Relaxed structures: MgYPd5P2

One point defect at a time was put into MgYPd5P2: Mg vacancy; Pd vacancy (14-fold site); O interstitial. The perfect cell has 36 atoms. Its lattice was held, and the atoms relaxed.

MgYPd5P2 (P4/mmm), relaxed in r2SCAN+rVV10:
{"group": "P4/mmm", "cell": {"a": 4.067, "c": 8.495}, "sites": [["Mg", "1b", 0, 0, 0.5], ["P", "2h", 0.5, 0.5, 0.1298], ["Pd", "1d", 0.5, 0.5, 0.5], ["Pd", "4i", 0, 0.5, 0.2722], ["Y", "1a", 0, 0, 0]]}

A neutral Mg vacancy in MgYPd5P2 (P4/mmm), 36-atom cell, relaxed in r2SCAN:
{"group": "I4/mmm", "cell": {"a": 8.171, "c": 17.027}, "sites": [["Mg", "2b", 0, 0, 0.5], ["Mg", "4c", 0, 0.5, 0], ["P", "16m", 0.2491, 0.2491, 0.185], ["Pd", "8h", 0.249, 0.249, 0.5], ["Pd", "16n", 0, 0.2475, 0.1126], ["Pd", "16n", 0, 0.2503, 0.3854], ["Y", "4d", 0, 0.5, 0.25], ["Y", "4e", 0, 0, 0.2491]]}

A neutral Mg vacancy in MgYPd5P2 (P4/mmm), 36-atom cell, relaxed in PBEsol:
{"group": "I4/mmm", "cell": {"a": 8.103, "c": 16.956}, "sites": [["Mg", "2b", 0, 0, 0.5], ["Mg", "4c", 0, 0.5, 0], ["P", "16m", 0.249, 0.249, 0.1847], ["Pd", "8h", 0.2495, 0.2495, 0.5], ["Pd", "16n", 0, 0.2471, 0.1127], ["Pd", "16n", 0, 0.2504, 0.3852], ["Y", "4d", 0, 0.5, 0.25], ["Y", "4e", 0, 0, 0.2491]]}

A neutral Mg vacancy in MgYPd5P2 (P4/mmm), 36-atom cell, relaxed in r2SCAN+rVV10:
{"group": "I4/mmm", "cell": {"a": 8.134, "c": 16.99}, "sites": [["Mg", "2b", 0, 0, 0.5], ["Mg", "4c", 0, 0.5, 0], ["P", "16m", 0.2491, 0.2491, 0.185], ["Pd", "8h", 0.2492, 0.2492, 0.5], ["Pd", "16n", 0, 0.2472, 0.1122], ["Pd", "16n", 0, 0.2504, 0.3857], ["Y", "4d", 0, 0.5, 0.25], ["Y", "4e", 0, 0, 0.2491]]}

A neutral Pd vacancy (14-fold site) in MgYPd5P2 (P4/mmm), 36-atom cell, relaxed in r2SCAN:
{"group": "I4/mmm", "cell": {"a": 8.171, "c": 17.027}, "sites": [["Mg", "8h", 0.25, 0.25, 0.5], ["P", "4e", 0, 0, 0.1867], ["P", "4e", 0, 0, 0.3179], ["P", "8g", 0, 0.5, 0.1854], ["Pd", "2a", 0, 0, 0], ["Pd", "4c", 0, 0.5, 0], ["Pd", "16n", 0, 0.2499, 0.1142], ["Pd", "16n", 0, 0.2504, 0.3866], ["Y", "8f", 0.25, 0.25, 0.25]]}

A neutral Pd vacancy (14-fold site) in MgYPd5P2 (P4/mmm), 36-atom cell, relaxed in PBEsol:
{"group": "I4/mmm", "cell": {"a": 8.103, "c": 16.956}, "sites": [["Mg", "8h", 0.2491, 0.2491, 0.5], ["P", "4e", 0, 0, 0.1862], ["P", "4e", 0, 0, 0.3177], ["P", "8g", 0, 0.5, 0.1851], ["Pd", "2a", 0, 0, 0], ["Pd", "4c", 0, 0.5, 0], ["Pd", "16n", 0, 0.2499, 0.1143], ["Pd", "16n", 0, 0.2506, 0.3863], ["Y", "8f", 0.25, 0.25, 0.25]]}

A neutral Pd vacancy (14-fold site) in MgYPd5P2 (P4/mmm), 36-atom cell, relaxed in r2SCAN+rVV10:
{"group": "I4/mmm", "cell": {"a": 8.134, "c": 16.99}, "sites": [["Mg", "8h", 0.2496, 0.2496, 0.5], ["P", "4e", 0, 0, 0.1868], ["P", "4e", 0, 0, 0.3178], ["P", "8g", 0, 0.5, 0.1854], ["Pd", "2a", 0, 0, 0], ["Pd", "4c", 0, 0.5, 0], ["Pd", "16n", 0, 0.2499, 0.1139], ["Pd", "16n", 0, 0.2503, 0.3871], ["Y", "8f", 0.25, 0.25, 0.25]]}

A neutral O interstitial in MgYPd5P2 (P4/mmm), 36-atom cell, relaxed in r2SCAN:
37
Lattice="0 8.1713 0 -8.1713 0 0 4.0856 4.0856 8.5136" pbc="T T T"
Y -4.049 4.114 0.016
Y -0.036 4.114 0.016
O -6.128 3.562 0.522
P -6.128 1.957 0.994
P -2.043 2.055 1.124
P -2.043 6.145 1.082
P -6.128 6.267 1.127
Pd -4.134 2.063 2.284
Pd 0.048 2.063 2.284
Pd -2.043 4.098 2.319
Pd -4.082 6.151 2.304
Pd -0.004 6.151 2.304
Pd -6.128 8.22 2.328
Pd -2.043 8.17 2.281
Pd -6.128 4.232 2.666
Pd -2.043 6.131 4.243
Mg -4.083 8.196 4.243
Mg -0.003 8.196 4.243
Pd -2.043 10.169 4.196
Mg -4.062 4.087 4.269
Mg -0.024 4.087 4.269
Pd 2.043 6.267 4.313
Pd 2.043 10.191 4.281
Pd -2.043 3.962 6.078
Pd -2.043 8.163 6.125
Pd 2.043 4.109 6.17
Pd -4.112 6.17 6.179
Pd 0.026 6.17 6.179
Pd 2.043 8.203 6.228
Pd -4.083 10.182 6.202
Pd -0.003 10.182 6.202
P -2.043 5.934 7.148
P 2.043 6.143 7.431
P -2.043 10.204 7.424
P 2.043 10.259 7.389
Y -4.085 4.12 8.478
Y -0.001 4.12 8.478

A neutral O interstitial in MgYPd5P2 (P4/mmm), 36-atom cell, relaxed in PBEsol:
37
Lattice="0 8.1032 0 -8.1032 0 0 4.0516 4.0516 8.4781" pbc="T T T"
Y -3.988 4.077 0.011
Y -0.064 4.077 0.011
O -6.077 3.556 0.424
P -6.077 1.968 1.032
P -2.026 2.037 1.128
P -2.026 6.099 1.086
P -6.077 6.189 1.139
Pd -4.096 2.055 2.277
Pd 0.045 2.055 2.277
Pd -2.026 4.068 2.313
Pd -4.047 6.093 2.295
Pd -0.005 6.093 2.295
Pd -6.077 8.141 2.325
Pd -2.026 8.105 2.274
Pd -6.077 4.166 2.593
Pd -2.026 6.077 4.23
Mg -4.048 8.125 4.224
Mg -0.004 8.125 4.224
Pd -2.026 10.092 4.181
Mg -4.041 4.055 4.253
Mg -0.011 4.055 4.253
Pd 2.026 6.181 4.286
Pd 2.026 10.114 4.266
Pd -2.026 3.938 6.06
Pd -2.026 8.101 6.097
Pd 2.026 4.073 6.165
Pd -4.077 6.117 6.16
Pd 0.025 6.117 6.16
Pd 2.026 8.129 6.19
Pd -4.048 10.099 6.183
Pd -0.003 10.099 6.183
P -2.026 5.898 7.131
P 2.026 6.091 7.398
P -2.026 10.125 7.392
P 2.026 10.17 7.357
Y -4.037 4.091 8.452
Y -0.014 4.091 8.452

A neutral O interstitial in MgYPd5P2 (P4/mmm), 36-atom cell, relaxed in r2SCAN+rVV10:
37
Lattice="0 8.1342 0 -8.1342 0 0 4.0671 4.0671 8.4951" pbc="T T T"
Y -4.023 4.096 0.013
Y -0.044 4.096 0.013
O -6.101 3.555 0.512
P -6.101 1.953 0.996
P -2.034 2.045 1.12
P -2.034 6.119 1.079
P -6.101 6.236 1.123
Pd -4.114 2.056 2.285
Pd 0.047 2.056 2.285
Pd -2.034 4.08 2.32
Pd -4.065 6.121 2.304
Pd -0.003 6.121 2.304
Pd -2.034 8.134 2.283
Pd -6.101 8.182 2.327
Pd -6.101 4.203 2.657
Pd -2.034 6.104 4.234
Mg -4.063 8.158 4.233
Mg -0.004 8.158 4.233
Pd -2.034 10.125 4.188
Mg -4.043 4.069 4.261
Mg -0.024 4.069 4.261
Pd 2.034 6.235 4.299
Pd 2.034 10.142 4.272
Pd -2.034 3.95 6.063
Pd -2.034 8.127 6.111
Pd 2.034 4.09 6.15
Pd -4.092 6.139 6.161
Pd 0.025 6.139 6.161
Pd 2.034 8.164 6.208
Pd -4.064 10.137 6.183
Pd -0.003 10.137 6.183
P -2.034 5.911 7.143
P 2.034 6.113 7.415
P -2.034 10.159 7.41
P 2.034 10.213 7.374
Y -4.066 4.1 8.461
Y -0.001 4.1 8.461
